Relaxed surfaces of Ga2Ge2O7 (C2/c)

Miller indices refer to the conventional cell with roughly a = 7.3 Å, b = 7.9 Å, c = 9.8 Å, beta = 110.6°. A slab's termination, or an adsorbate's site, needn't be the most stable one. Unless it was free, the lattice is the bulk crystal's, which may come from another functional.

A (100) slab (16 Ga, 16 Ge and 56 O atoms), relaxed in r2SCAN:
88
Lattice="7.9931 0 0 0 9.856 0 0 0 29.3217" pbc="T T F"
O 3.125 1.937 7.472
O 4.868 6.865 7.472
O 5.545 0.054 7.726
O 2.448 4.982 7.726
Ge 2.763 3.4 8.37
Ge 5.23 8.328 8.37
Ga 4.566 1.409 8.459
Ga 3.427 6.337 8.459
O 4.45 3.388 9.074
O 3.544 8.316 9.074
O 1.623 2.881 9.625
O 6.37 7.809 9.625
O 4.632 0.8 10.278
O 3.361 5.728 10.278
Ga 4.583 4.181 10.801
Ga 3.41 9.109 10.801
O 7.395 0.477 10.936
O 0.598 5.405 10.936
O 6.175 3.053 11.095
O 1.819 7.981 11.095
Ge 2.044 2.351 11.249
Ge 5.949 7.279 11.249
O 2.144 0.57 11.386
Ge 5.97 1.315 11.37
O 5.85 5.498 11.386
Ge 2.024 6.243 11.37
O 3.42 3.212 11.832
Ga 7.418 4.307 11.774
O 4.573 8.14 11.832
Ga 0.575 9.235 11.774
O 0.67 2.833 12.261
O 7.323 7.761 12.261
O 5.353 1.079 12.978
O 2.64 6.007 12.978
O 7.338 4.424 13.671
O 0.655 9.352 13.671
Ga 0.586 2.933 14.161
Ga 7.407 7.861 14.161
O 4.625 4.019 14.346
O 3.368 8.947 14.346
O 2.174 1.745 14.375
O 5.819 6.673 14.375
Ge 5.98 0.939 14.6
Ge 2.014 5.867 14.6
Ge 1.983 0.018 14.721
Ge 6.01 4.946 14.721
O 1.823 4.14 14.947
O 6.17 9.068 14.947
O 7.365 1.866 14.975
O 0.628 6.794 14.975
Ga 3.41 2.952 15.16
Ga 4.583 7.88 15.16
O 4.652 1.461 15.651
O 3.341 6.389 15.651
O 6.636 4.806 16.344
O 1.357 9.734 16.344
O 3.326 3.052 17.06
O 4.667 7.98 17.06
Ga 4.572 1.578 17.548
O 0.577 2.673 17.49
Ga 3.421 6.506 17.548
O 7.417 7.601 17.49
O 6.14 0.387 17.936
O 1.853 5.315 17.936
Ge 6.02 4.57 17.951
Ge 1.973 9.498 17.951
Ge 1.953 3.534 18.073
Ge 6.04 8.462 18.073
O 5.815 2.832 18.227
O 2.178 7.76 18.227
O 3.399 0.48 18.386
O 4.594 5.408 18.386
Ga 7.407 1.704 18.52
Ga 0.586 6.632 18.52
O 0.636 0.158 19.043
O 7.357 5.085 19.043
O 2.373 3.004 19.696
O 5.62 7.932 19.696
O 7.54 2.497 20.247
O 0.453 7.425 20.247
Ga 7.424 4.476 20.863
Ga 0.57 9.404 20.863
Ge 1.234 2.485 20.951
Ge 6.759 7.413 20.951
O 1.548 0.903 21.596
O 6.445 5.831 21.596
O 0.871 3.948 21.85
O 7.122 8.876 21.85

A (001) slab (8 Ga, 8 Ge and 28 O atoms), relaxed in r2SCAN:
44
Lattice="5.3862 0 0 -0.5447 5.3586 0 0 0 31.8945" pbc="T T F"
O 3.97 2.883 7.474
Ga 3.55 4.561 7.799
O 5.318 0.477 7.948
O 1.892 5.165 7.973
Ge 4.849 1.983 8.671
O 0.829 2.879 9.258
Ge 1.357 4.528 9.503
O 3.937 1.539 10.142
O 2.987 4.156 10.255
O 1.013 0.113 10.619
Ga 4.674 0.032 11.206
Ga 3.17 2.593 11.513
O 1.509 2.565 12.235
O 4.359 3.821 12.367
O 3.889 1.063 12.576
Ge 0.49 3.505 13.237
O 1.097 5.075 13.692
Ge 3.148 0.501 14.083
O -0.019 2.689 14.727
O 2.663 1.962 14.956
O 3.693 4.97 15.06
Ga 3.768 3.298 15.751
Ga 1.074 2.061 16.144
O 1.149 0.389 16.835
O 2.179 3.396 16.938
O 4.86 2.67 17.167
Ge 1.693 4.858 17.811
O 3.745 0.283 18.203
Ge 4.351 1.853 18.657
O 0.953 4.295 19.318
O 0.482 1.537 19.527
O 3.333 2.793 19.66
Ga 1.671 2.766 20.381
Ga 0.167 5.327 20.689
O 3.828 5.246 21.275
O 1.855 1.202 21.639
O 0.905 3.819 21.752
Ge 3.484 0.831 22.392
O 4.012 2.48 22.637
Ge -0.008 3.375 23.224
O 2.949 0.193 23.922
O -0.477 4.882 23.946
Ga 1.291 0.798 24.096
O 0.871 2.476 24.42
